Relaxed structures from a DFT study of the fcc Cu(111) / about 10 Å of melt-quenched Ta2ON / fcc Cu(111) junction

They can include metastable forms and reference structures, such as a clean host or a free molecule. Learned potentials proposed many of the starting structures, and made any amorphous part.

The stack (Cu140N15O15Ta30), relaxed in r2SCAN under constraints:
200
Lattice="8.7589 0 0 2.1897 8.8497 0 0 0 42" pbc="T T F"
Cu 2.92 0 6.5
Cu 7.299 0 6.5
Cu 0.73 1.264 6.5
Cu 5.109 1.264 6.5
Cu 2.92 2.528 6.5
Cu 7.299 2.528 6.5
Cu 5.109 3.793 6.5
Cu 9.489 3.793 6.5
Cu 2.92 5.057 6.5
Cu 7.299 5.057 6.5
Cu 5.109 6.321 6.5
Cu 9.489 6.321 6.5
Cu 2.92 7.585 6.5
Cu 7.299 7.585 6.5
Cu 1.46 0 8.564
Cu 5.839 0 8.564
Cu 3.65 1.264 8.564
Cu 8.029 1.264 8.564
Cu 1.46 2.528 8.564
Cu 5.839 2.528 8.564
Cu 3.65 3.793 8.564
Cu 8.029 3.793 8.564
Cu 1.46 5.057 8.564
Cu 5.839 5.057 8.564
Cu 3.65 6.321 8.564
Cu 8.029 6.321 8.564
Cu 5.839 7.585 8.564
Cu 10.219 7.585 8.564
Cu 8.758 0.027 10.587
Cu 2.204 1.265 10.641
Cu 6.554 1.289 10.616
Cu 4.365 2.533 10.644
Cu 8.756 2.536 10.626
Cu 2.18 3.774 10.628
Cu 6.562 3.809 10.644
Cu 4.379 5.058 10.613
Cu 8.752 5.054 10.646
Cu 2.185 6.319 10.606
Cu 6.592 6.325 10.619
Cu 4.396 7.593 10.598
Cu 8.754 7.59 10.609
Cu 6.573 8.847 10.639
Cu 7.297 0.023 12.612
Cu 2.906 5.018 12.641
Cu 5.147 6.323 12.625
Cu 2.921 7.641 12.57
Cu 5.093 1.247 12.702
Cu 0.776 1.275 12.688
Cu 7.302 2.553 12.681
Cu 5.073 3.772 12.709
Cu 9.463 3.776 12.725
Cu 9.479 6.342 12.671
Cu 7.303 7.578 12.734
Cu 5.117 8.825 12.736
Cu 2.907 2.525 12.781
Cu 7.295 5.058 12.772
Cu 3.613 6.387 14.468
Cu 8.101 1.265 14.639
Cu 10.304 7.661 14.647
Cu 5.881 2.463 14.731
Cu 5.737 5.024 14.709
Cu 1.449 5.113 14.676
Cu 3.675 1.241 14.821
Cu 8.115 8.835 14.778
Cu 1.502 0.024 14.928
Cu 1.436 2.6 14.938
Cu 8.068 6.339 14.887
Cu 5.863 7.543 14.919
Cu 3.606 3.793 14.951
Cu 8.007 3.836 14.963
N 4.768 4.921 16.54
Ta 7.642 1.931 17
Ta 4.03 6.854 16.962
Ta 6.822 5.359 17.095
O 2.059 5.841 17.143
Ta 9.305 7.292 17.085
Ta 6.78 8.828 17.079
Ta 2.405 1.693 17.183
Ta 9.635 4.248 17.244
O 6.358 3.17 17.541
N 6.614 0.375 17.656
O 4.279 1.851 17.881
O 2.407 8.015 18.035
N 4.86 8.538 18.088
N 0.536 2.159 18.176
O 2.608 3.506 18.188
N 7.411 7.139 18.157
Ta 4.641 3.879 18.288
N 3.984 5.787 18.828
N 6.313 4.966 19.13
Ta 2.115 6.38 19.278
Ta 5.557 6.963 19.379
Ta 1.076 0.446 19.475
Ta 8.256 5.654 19.559
Ta 8.413 8.471 19.591
Ta 1.326 3.324 19.979
O 7.871 0.6 20.181
O 2.549 1.664 20.219
O 6.559 8.689 20.446
O 4.365 3.596 20.462
N 3.274 7.592 20.581
N 8.28 3.719 20.753
O 6.109 2.138 21.143
Ta 6.28 4.267 21.1
N 5.447 6.162 21.363
Ta 4.116 1.642 21.474
O 2.145 4.075 21.795
Ta 3.434 5.878 21.774
Ta 10.177 7.912 21.762
Ta 8.067 1.828 21.859
Ta 7.128 7.339 21.923
Ta 9.076 5.106 22.274
O 2.753 0.459 22.527
O 0.979 2.213 23.165
N 7.157 4.682 23.166
N 8.758 7.101 23.206
N 3.039 7.254 23.218
N 4.217 2.288 23.334
O 4.313 4.717 23.331
N 7.119 2.143 23.633
O 6.018 7.281 23.663
Ta 2.552 3.523 23.806
Ta 1.136 0.311 23.85
Ta 6.775 0.23 24.197
Ta 5.7 3.475 24.235
Ta 3.931 0.436 24.252
Ta 8.553 3.441 24.516
Ta 10.321 6.338 24.54
Ta 4.424 6.339 24.648
Ta 7.438 6.142 24.685
Cu 2.238 1.726 26.065
Cu 8.758 0.291 26.273
Cu 2.322 4.207 26.353
Cu 4.455 2.728 26.504
Cu 4.543 8.182 26.512
Cu 6.679 1.621 26.562
Cu 6.789 4.133 26.598
Cu 8.891 7.751 26.584
Cu 4.648 0.259 26.698
Cu 8.939 5.312 26.712
Cu 4.575 5.118 26.813
Cu 2.6 6.704 26.792
Cu 8.934 2.721 26.867
Cu 6.441 6.68 26.897
Cu 1.543 0.345 28.617
Cu 6.002 0.278 28.734
Cu 8.121 1.513 28.749
Cu 3.749 1.555 28.65
Cu 1.646 2.841 28.722
Cu 5.95 2.821 28.675
Cu 1.655 5.359 28.717
Cu 8.161 6.607 28.749
Cu 10.362 7.884 28.702
Cu 3.777 4.036 28.779
Cu 8.179 4.073 28.777
Cu 6.007 5.308 28.843
Cu 3.893 6.635 28.787
Cu 5.957 7.965 28.833
Cu 3.038 0.327 30.808
Cu 7.441 0.291 30.814
Cu 0.865 1.573 30.776
Cu 5.239 1.559 30.769
Cu 3.062 2.817 30.808
Cu 7.431 2.818 30.797
Cu 5.255 4.076 30.826
Cu 9.648 4.1 30.8
Cu 3.079 5.362 30.809
Cu 7.468 5.35 30.834
Cu 5.275 6.626 30.845
Cu 9.651 6.624 30.785
Cu 3.07 7.9 30.777
Cu 7.453 7.886 30.815
Cu 0.152 0.297 32.862
Cu 4.531 0.297 32.862
Cu 2.341 1.561 32.862
Cu 6.721 1.561 32.862
Cu 4.531 2.826 32.862
Cu 8.91 2.826 32.862
Cu 2.341 4.09 32.862
Cu 6.721 4.09 32.862
Cu 4.531 5.354 32.862
Cu 8.91 5.354 32.862
Cu 2.341 6.618 32.862
Cu 6.721 6.618 32.862
Cu 4.531 7.883 32.862
Cu 8.91 7.883 32.862
Cu 1.611 0.297 34.927
Cu 5.991 0.297 34.927
Cu 3.801 1.561 34.927
Cu 8.181 1.561 34.927
Cu 1.611 2.826 34.927
Cu 5.991 2.826 34.927
Cu 3.801 4.09 34.927
Cu 8.181 4.09 34.927
Cu 1.611 5.354 34.927
Cu 5.991 5.354 34.927
Cu 3.801 6.618 34.927
Cu 8.181 6.618 34.927
Cu 5.991 7.883 34.927
Cu 10.37 7.883 34.927

The stack (Cu140N15O15Ta30), relaxed in r2SCAN under constraints:
200
Lattice="8.7589 0 0 2.1897 8.8497 0 0 0 42" pbc="T T F"
Cu 2.92 0 6.5
Cu 7.299 0 6.5
Cu 0.73 1.264 6.5
Cu 5.109 1.264 6.5
Cu 2.92 2.528 6.5
Cu 7.299 2.528 6.5
Cu 5.109 3.793 6.5
Cu 9.489 3.793 6.5
Cu 2.92 5.057 6.5
Cu 7.299 5.057 6.5
Cu 5.109 6.321 6.5
Cu 9.489 6.321 6.5
Cu 2.92 7.585 6.5
Cu 7.299 7.585 6.5
Cu 1.46 0 8.564
Cu 5.839 0 8.564
Cu 3.65 1.264 8.564
Cu 8.029 1.264 8.564
Cu 1.46 2.528 8.564
Cu 5.839 2.528 8.564
Cu 3.65 3.793 8.564
Cu 8.029 3.793 8.564
Cu 1.46 5.057 8.564
Cu 5.839 5.057 8.564
Cu 3.65 6.321 8.564
Cu 8.029 6.321 8.564
Cu 5.839 7.585 8.564
Cu 10.219 7.585 8.564
Cu 2.165 1.247 10.611
Cu 4.387 2.521 10.618
Cu 8.746 2.52 10.635
Cu 2.184 3.789 10.576
Cu 6.607 3.797 10.62
Cu 4.404 5.053 10.585
Cu 8.763 5.072 10.61
Cu 2.182 6.346 10.576
Cu 6.585 6.335 10.633
Cu 4.384 7.585 10.625
Cu 8.741 7.62 10.643
Cu 4.367 0.014 10.656
Cu 8.728 0.009 10.652
Cu 6.552 1.269 10.689
Cu 2.919 5.087 12.533
Cu 2.892 2.496 12.596
Cu 5.196 3.774 12.613
Cu 9.481 3.788 12.633
Cu 9.496 6.362 12.636
Cu 2.883 0.016 12.721
Cu 0.679 1.252 12.732
Cu 7.341 5.072 12.717
Cu 5.126 6.292 12.659
Cu 2.92 7.592 12.67
Cu 7.282 7.615 12.745
Cu 7.262 0.013 12.845
Cu 5.068 1.265 12.816
Cu 7.293 2.499 12.787
Cu 3.695 3.832 14.414
Cu 1.526 5.055 14.605
Cu 1.475 2.562 14.697
Cu 3.667 6.274 14.701
Cu 5.723 7.561 14.728
Cu 1.391 0 14.829
Cu 8.083 3.76 14.796
Cu 5.901 5.038 14.806
Cu 8.116 6.373 14.778
Cu 10.307 7.541 14.805
Cu 3.548 1.322 14.948
Cu 5.721 0.009 15.042
Cu 5.774 2.515 14.95
Cu 7.998 1.257 15.123
Ta 3.669 3.471 16.819
Ta 9.13 5.104 16.908
Ta 6.825 7.08 17.035
Ta 1.363 1.559 17.137
Ta 9.477 8.131 17.114
Ta 7.143 2.94 17.231
Ta 3.777 7.282 17.195
N 1.838 3.631 17.483
N 7.173 4.982 17.492
O 3.992 5.323 17.476
N 5.158 8.726 17.572
Ta 4.654 1.026 17.656
O 1.632 6.454 17.975
O 2.569 8.749 17.999
O 6.685 0.931 18.125
N 5.318 3.173 18.232
N 8.642 2.441 18.464
Ta 5.523 5.319 18.728
O 6.793 6.873 19.058
O 4.067 6.995 19.36
Ta 1.622 3.134 19.537
Ta 2.495 0.25 19.613
N 4.404 0.655 19.761
Ta 7.859 1.183 19.873
O 9.197 4.954 19.931
N 3.433 4.41 19.969
Ta 2.242 5.984 19.992
Ta 4.483 2.692 20.068
N 9.164 8.201 20.38
O 0.68 0.159 20.753
N 6.472 2.154 20.808
O 6.09 5.391 20.766
Ta 7.93 6.523 20.818
O 9.028 2.561 21.081
Ta 5.436 0.359 21.583
O 5.177 8.84 21.798
N 3.106 6.45 21.97
Ta 3.249 4.326 22.141
Ta 9.322 4.346 22.099
Ta 10.371 7.849 22.079
Ta 1.667 1.514 22.199
N 4.427 2.53 22.163
Ta 6.255 3.899 22.228
Ta 5.305 6.756 22.175
N 0.243 0.616 23.209
O 6.716 2.31 23.606
O 5.194 0.253 23.67
Ta 7.897 6.57 23.65
O 2.742 1.512 23.987
O 4.278 7.125 24.032
N 9.699 7.516 24.065
Ta 4.684 2.485 24.175
N 9.214 4.928 24.168
Ta 2.268 5.92 24.205
N 3.516 4.189 24.321
Ta 7.471 0.61 24.362
Ta 5.293 5.306 24.646
Ta 5.67 8.393 24.574
Ta 1.68 3.218 24.727
Ta 7.644 3.767 24.707
Cu 6.734 7.06 26.499
Cu 8.93 0.851 26.642
Cu 4.559 0.832 26.714
Cu 6.708 2.05 26.732
Cu 4.553 3.367 26.844
Cu 8.899 5.817 26.812
Cu 2.329 7.173 26.802
Cu 8.892 8.377 26.83
Cu 6.659 4.594 26.937
Cu 2.344 4.689 26.907
Cu 4.56 8.43 26.939
Cu 2.404 2.071 26.967
Cu 8.934 3.295 26.956
Cu 4.482 5.962 27.028
Cu 7.439 8.407 28.845
Cu 7.457 0.835 28.867
Cu 5.26 2.085 28.899
Cu 7.435 3.337 28.947
Cu 3.079 3.387 28.945
Cu 7.445 5.901 28.884
Cu 9.623 7.146 28.888
Cu 3.062 8.43 28.89
Cu 3.107 0.829 28.982
Cu 0.89 2.066 28.968
Cu 5.241 4.632 28.985
Cu 9.624 4.619 28.963
Cu 3.044 5.921 28.995
Cu 5.295 7.17 28.978
Cu 1.612 0.82 31.004
Cu 5.99 0.819 30.957
Cu 3.798 2.104 31.002
Cu 8.17 2.08 30.995
Cu 5.979 3.349 30.999
Cu 1.603 3.357 31.005
Cu 3.787 4.628 31.02
Cu 8.163 4.621 30.995
Cu 1.589 5.895 31.004
Cu 5.997 5.886 31.004
Cu 3.803 7.163 31.002
Cu 8.173 7.155 30.968
Cu 6.008 8.417 31.012
Cu 10.363 8.411 30.966
Cu 4.525 0.835 33.053
Cu 8.904 0.835 33.053
Cu 2.335 2.099 33.053
Cu 6.715 2.099 33.053
Cu 4.525 3.363 33.053
Cu 8.904 3.363 33.053
Cu 2.335 4.628 33.053
Cu 6.715 4.628 33.053
Cu 4.525 5.892 33.053
Cu 8.904 5.892 33.053
Cu 2.335 7.156 33.053
Cu 6.715 7.156 33.053
Cu 4.525 8.42 33.053
Cu 8.904 8.42 33.053
Cu 3.065 0.835 35.117
Cu 7.444 0.835 35.117
Cu 0.875 2.099 35.117
Cu 5.255 2.099 35.117
Cu 3.065 3.363 35.117
Cu 7.444 3.363 35.117
Cu 5.255 4.628 35.117
Cu 9.634 4.628 35.117
Cu 3.065 5.892 35.117
Cu 7.445 5.892 35.117
Cu 5.255 7.156 35.117
Cu 9.634 7.156 35.117
Cu 3.065 8.42 35.117
Cu 7.444 8.42 35.117

The stack (Cu140N15O15Ta30), relaxed in r2SCAN under constraints:
200
Lattice="8.7589 0 0 2.1897 8.8497 0 0 0 42" pbc="T T F"
Cu 2.92 0 6.5
Cu 7.299 0 6.5
Cu 0.73 1.264 6.5
Cu 5.109 1.264 6.5
Cu 2.92 2.528 6.5
Cu 7.299 2.528 6.5
Cu 5.109 3.793 6.5
Cu 9.489 3.793 6.5
Cu 2.92 5.057 6.5
Cu 7.299 5.057 6.5
Cu 5.109 6.321 6.5
Cu 9.489 6.321 6.5
Cu 2.92 7.585 6.5
Cu 7.299 7.585 6.5
Cu 1.46 0 8.564
Cu 5.839 0 8.564
Cu 3.65 1.264 8.564
Cu 8.029 1.264 8.564
Cu 1.46 2.528 8.564
Cu 5.839 2.528 8.564
Cu 3.65 3.793 8.564
Cu 8.029 3.793 8.564
Cu 1.46 5.057 8.564
Cu 5.839 5.057 8.564
Cu 3.65 6.321 8.564
Cu 8.029 6.321 8.564
Cu 5.839 7.585 8.564
Cu 10.219 7.585 8.564
Cu 4.369 0.016 10.614
Cu 2.195 1.277 10.635
Cu 6.572 1.28 10.626
Cu 8.739 2.515 10.622
Cu 4.377 2.552 10.606
Cu 2.194 3.804 10.624
Cu 4.389 5.056 10.645
Cu 8.743 5.07 10.589
Cu 2.207 6.321 10.626
Cu 6.559 6.3 10.616
Cu 4.386 7.591 10.644
Cu 8.76 7.599 10.59
Cu 2.211 8.841 10.62
Cu 6.575 3.781 10.66
Cu 7.325 0.02 12.634
Cu 5.074 1.306 12.638
Cu 9.451 3.813 12.582
Cu 9.477 6.332 12.617
Cu 7.27 7.56 12.584
Cu 2.907 0.029 12.748
Cu 0.723 1.252 12.684
Cu 2.957 2.547 12.712
Cu 5.111 3.779 12.741
Cu 2.959 5.05 12.722
Cu 7.299 5.018 12.73
Cu 5.098 6.332 12.709
Cu 2.931 7.576 12.736
Cu 7.308 2.499 12.836
Cu 1.434 2.631 14.542
Cu 7.972 8.845 14.473
Cu 1.449 5.05 14.6
Cu 5.807 5.08 14.725
Cu 8.008 6.32 14.671
Cu 10.13 7.589 14.697
Cu 1.369 0.043 14.844
Cu 5.763 2.505 14.776
Cu 5.87 7.598 14.762
Cu 8.072 3.768 14.947
Cu 3.656 6.388 14.903
Cu 3.52 1.255 15.034
Cu 7.993 1.212 15.08
Cu 3.665 3.834 15.097
O 5.941 1.847 16.726
Ta 1.259 1.906 16.906
Ta 7.931 8.401 16.907
O 6.966 4.334 17.034
N 9.283 6.83 16.978
Ta 2.175 5.183 17.063
N 3.542 6.764 17.167
Ta 4.929 8.379 17.187
Ta 2.045 8.208 17.301
Ta 5.099 5.384 17.401
Ta 4.125 2.327 17.529
N 6.521 6.951 17.627
Ta 7.524 2.478 17.793
O 2.468 3.296 17.765
Ta 8.099 5.622 18.08
O 4.441 0.492 18.249
O 7.056 0.401 18.309
N 5.001 3.719 18.715
O 9.171 1.943 18.861
N 1.356 5.291 18.896
O 7.763 3.944 19.392
N 2.236 7.916 19.432
Ta 3.469 6.33 19.585
Ta 1.428 0.502 19.681
Ta 6.097 7.719 19.698
N 7.88 6.48 19.962
Ta 9.057 8.267 20.297
Ta 5.904 3.374 20.44
N 6.558 1.506 20.611
Ta 9.358 4.998 20.583
N 3.253 0.59 20.752
O 2.623 5.24 21.076
N 5.129 6.281 21.067
O 0.946 3.199 21.28
N 4.345 3.015 21.576
N 0.877 0.557 21.792
O 9.387 6.658 21.803
Ta 5.037 0.784 21.888
Ta 8.125 1.895 21.959
O 7.269 4.076 21.985
Ta 7.087 6.549 22.007
Ta 2.503 2.17 22.142
Ta 4.085 5.014 22.405
Ta 4.597 8.082 22.415
Ta 10.413 8.114 22.949
N 2.645 3.745 23.661
N 3.381 6.679 23.658
N 2.507 1.126 23.913
O 5.15 4.098 23.873
O 5.159 0.953 23.971
Ta 7.167 3.953 24.067
O 9.048 4.448 24.196
O 9.332 6.89 24.385
Ta 7.576 7.805 24.445
Ta 7.19 1.283 24.526
Ta 1.062 2.591 24.616
Ta 1.981 5.515 24.644
Ta 3.999 2.503 24.72
Ta 5.329 6.13 24.746
Ta 3.801 8.495 24.994
Cu 6.459 2.822 26.711
Cu 8.673 1.499 26.818
Cu 6.332 7.844 26.797
Cu 6.381 0.242 26.928
Cu 2.199 2.865 26.925
Cu 8.699 4.024 26.908
Cu 4.305 4.176 26.874
Cu 6.55 5.304 26.851
Cu 8.627 6.591 26.955
Cu 4.177 6.674 27.048
Cu 2.026 7.875 26.964
Cu 4.31 1.555 27.091
Cu 2.087 5.354 27.104
Cu 2.124 0.441 27.265
Cu 7.176 1.568 28.942
Cu 9.41 2.809 28.999
Cu 5.039 2.866 29.025
Cu 7.204 4.076 28.976
Cu 9.36 5.339 29.046
Cu 5.024 5.37 29.015
Cu 7.17 6.615 28.987
Cu 9.35 7.876 29.037
Cu 0.575 0.307 29.092
Cu 4.984 0.269 29.06
Cu 2.853 4.106 29.087
Cu 2.796 6.64 29.119
Cu 5.005 7.889 29.11
Cu 2.859 1.632 29.179
Cu 3.546 0.303 31.149
Cu 7.895 0.3 31.102
Cu 1.341 1.571 31.129
Cu 5.735 1.564 31.088
Cu 7.919 2.82 31.07
Cu 1.348 4.091 31.111
Cu 5.744 4.096 31.095
Cu 7.914 5.348 31.089
Cu 3.556 5.367 31.125
Cu 5.74 6.619 31.115
Cu 10.094 6.619 31.122
Cu 3.536 7.896 31.141
Cu 7.912 7.871 31.109
Cu 3.568 2.854 31.156
Cu 2.081 0.306 33.173
Cu 6.46 0.306 33.173
Cu 4.27 1.57 33.173
Cu 8.65 1.57 33.173
Cu 2.081 2.834 33.173
Cu 6.46 2.834 33.173
Cu 4.27 4.099 33.173
Cu 8.65 4.099 33.173
Cu 2.081 5.363 33.173
Cu 6.46 5.363 33.173
Cu 4.27 6.627 33.173
Cu 8.65 6.627 33.173
Cu 2.081 7.891 33.173
Cu 6.46 7.891 33.173
Cu 0.621 0.306 35.237
Cu 5 0.306 35.237
Cu 2.811 1.57 35.237
Cu 7.19 1.57 35.237
Cu 5 2.834 35.237
Cu 9.38 2.834 35.237
Cu 2.811 4.099 35.237
Cu 7.19 4.099 35.237
Cu 5 5.363 35.237
Cu 9.38 5.363 35.237
Cu 2.811 6.627 35.237
Cu 7.19 6.627 35.237
Cu 5 7.891 35.237
Cu 9.38 7.891 35.237

One of the parted halves (Cu84N15O15Ta30), relaxed in r2SCAN with the first 28 atoms held:
144
Lattice="8.7589 0 0 2.1897 8.8497 0 0 0 42" pbc="T T F"
Cu 2.92 0 6.5
Cu 7.299 0 6.5
Cu 0.73 1.264 6.5
Cu 5.109 1.264 6.5
Cu 2.92 2.528 6.5
Cu 7.299 2.528 6.5
Cu 5.109 3.793 6.5
Cu 9.489 3.793 6.5
Cu 2.92 5.057 6.5
Cu 7.299 5.057 6.5
Cu 5.109 6.321 6.5
Cu 9.489 6.321 6.5
Cu 2.92 7.585 6.5
Cu 7.299 7.585 6.5
Cu 1.46 0 8.564
Cu 5.839 0 8.564
Cu 3.65 1.264 8.564
Cu 8.029 1.264 8.564
Cu 1.46 2.528 8.564
Cu 5.839 2.528 8.564
Cu 3.65 3.793 8.564
Cu 8.029 3.793 8.564
Cu 1.46 5.057 8.564
Cu 5.839 5.057 8.564
Cu 3.65 6.321 8.564
Cu 8.029 6.321 8.564
Cu 5.839 7.585 8.564
Cu 10.219 7.585 8.564
Cu 8.755 0.029 10.585
Cu 2.204 1.265 10.64
Cu 6.552 1.291 10.615
Cu 4.364 2.534 10.644
Cu 8.755 2.538 10.625
Cu 2.178 3.775 10.628
Cu 6.56 3.813 10.644
Cu 4.377 5.059 10.613
Cu 8.75 5.055 10.649
Cu 2.182 6.319 10.607
Cu 6.59 6.327 10.621
Cu 4.394 7.593 10.599
Cu 8.753 7.59 10.612
Cu 6.572 8.847 10.64
Cu 7.292 0.025 12.612
Cu 2.901 5.018 12.64
Cu 5.144 6.324 12.626
Cu 2.913 7.646 12.569
Cu 5.091 1.248 12.702
Cu 0.774 1.278 12.683
Cu 7.298 2.558 12.678
Cu 5.07 3.774 12.71
Cu 9.46 3.779 12.728
Cu 9.475 6.343 12.679
Cu 7.301 7.58 12.741
Cu 5.114 8.824 12.736
Cu 2.906 2.525 12.779
Cu 7.291 5.063 12.779
Cu 3.605 6.394 14.458
Cu 8.096 1.271 14.629
Cu 5.879 2.465 14.732
Cu 5.726 5.023 14.716
Cu 1.448 5.114 14.681
Cu 10.293 7.666 14.659
Cu 3.672 1.242 14.821
Cu 8.111 8.841 14.786
Cu 1.498 0.027 14.917
Cu 1.431 2.6 14.934
Cu 3.601 3.791 14.947
Cu 8.065 6.346 14.905
Cu 5.858 7.54 14.922
Cu 8.004 3.843 14.964
N 4.768 4.891 16.552
Ta 4.032 6.82 16.944
Ta 7.619 1.921 16.987
Ta 6.802 5.371 17.102
O 2.04 5.82 17.109
Ta 9.281 7.292 17.122
Ta 6.768 8.828 17.085
Ta 2.401 1.71 17.182
Ta 9.606 4.244 17.254
O 6.366 3.168 17.561
N 6.622 0.364 17.683
O 4.27 1.863 17.884
O 2.399 7.979 18.01
N 4.849 8.532 18.065
N 9.277 2.144 18.155
O 2.593 3.514 18.216
N 7.404 7.154 18.195
Ta 4.655 3.876 18.328
N 3.962 5.76 18.828
N 6.292 4.992 19.133
Ta 2.101 6.344 19.25
Ta 1.077 0.4 19.419
Ta 5.532 6.955 19.373
Ta 8.218 5.674 19.576
Ta 8.286 8.625 19.635
Ta 1.216 3.31 19.954
O 7.916 0.492 20.111
O 2.499 1.693 20.18
O 4.442 3.577 20.549
O 6.414 8.617 20.479
N 3.237 7.557 20.56
O 5.942 1.598 20.72
N 8.172 3.711 20.789
Ta 6.271 4.41 21.25
Ta 4.078 1.645 21.38
N 5.389 6.197 21.385
Ta 7.983 1.748 21.712
O 2.087 4.084 21.731
Ta 10.119 7.831 21.73
Ta 3.372 5.861 21.77
Ta 7.066 7.322 21.955
Ta 9.042 5.125 22.304
O 2.677 0.42 22.466
O 0.849 2.23 22.963
N 4.095 2.322 23.215
N 8.717 7.094 23.226
N 2.981 7.227 23.215
N 7.152 4.703 23.26
N 6.977 2.134 23.415
O 4.23 4.777 23.379
Ta 1.063 0.33 23.66
Ta 2.438 3.531 23.717
O 5.944 7.267 23.668
Ta 6.674 0.238 24.126
Ta 5.616 3.444 24.126
Ta 3.851 0.473 24.185
Ta 8.442 3.287 24.544
Ta 10.287 6.338 24.555
Ta 4.377 6.385 24.746
Ta 7.379 6.212 24.777
Cu 1.878 1.881 25.735
Cu 8.672 0.372 25.988
Cu 4.225 2.285 26.195
Cu 2.102 4.224 26.181
Cu 6.575 1.657 26.343
Cu 4.524 8.443 26.304
Cu 7.014 8.681 26.423
Cu 6.665 4.14 26.461
Cu 9.128 7.644 26.501
Cu 4.354 4.667 26.604
Cu 8.793 5.256 26.693
Cu 2.77 6.677 26.787
Cu 5.93 6.5 26.905
Cu 8.735 2.77 26.998

One of the parted halves (Cu56), relaxed in r2SCAN with the first 28 atoms held:
56
Lattice="8.7589 0 0 2.1897 8.8497 0 0 0 42" pbc="T T F"
Cu 0.152 0.297 32.862
Cu 4.531 0.297 32.862
Cu 2.341 1.561 32.862
Cu 6.721 1.561 32.862
Cu 4.531 2.826 32.862
Cu 8.91 2.826 32.862
Cu 2.341 4.09 32.862
Cu 6.721 4.09 32.862
Cu 4.531 5.354 32.862
Cu 8.91 5.354 32.862
Cu 2.341 6.618 32.862
Cu 6.721 6.618 32.862
Cu 4.531 7.883 32.862
Cu 8.91 7.883 32.862
Cu 1.611 0.297 34.927
Cu 5.991 0.297 34.927
Cu 3.801 1.561 34.927
Cu 8.181 1.561 34.927
Cu 1.611 2.826 34.927
Cu 5.991 2.826 34.927
Cu 3.801 4.09 34.927
Cu 8.181 4.09 34.927
Cu 1.611 5.354 34.927
Cu 5.991 5.354 34.927
Cu 3.801 6.618 34.927
Cu 8.181 6.618 34.927
Cu 5.991 7.883 34.927
Cu 10.37 7.883 34.927
Cu 1.606 0.295 28.767
Cu 5.986 0.294 28.769
Cu 3.796 1.559 28.769
Cu 8.176 1.558 28.768
Cu 1.606 2.823 28.768
Cu 5.986 2.822 28.77
Cu 3.797 4.087 28.769
Cu 8.175 4.086 28.77
Cu 1.607 5.351 28.768
Cu 5.986 5.35 28.769
Cu 3.797 6.616 28.768
Cu 8.176 6.615 28.769
Cu 5.985 7.88 28.77
Cu 10.366 7.88 28.768
Cu 3.066 0.297 30.809
Cu 7.446 0.297 30.808
Cu 0.877 1.561 30.808
Cu 5.256 1.561 30.809
Cu 3.067 2.826 30.809
Cu 7.446 2.825 30.809
Cu 5.256 4.089 30.809
Cu 9.636 4.09 30.809
Cu 3.067 5.355 30.808
Cu 7.447 5.354 30.809
Cu 5.257 6.618 30.809
Cu 9.636 6.619 30.808
Cu 3.067 7.882 30.808
Cu 7.446 7.883 30.808
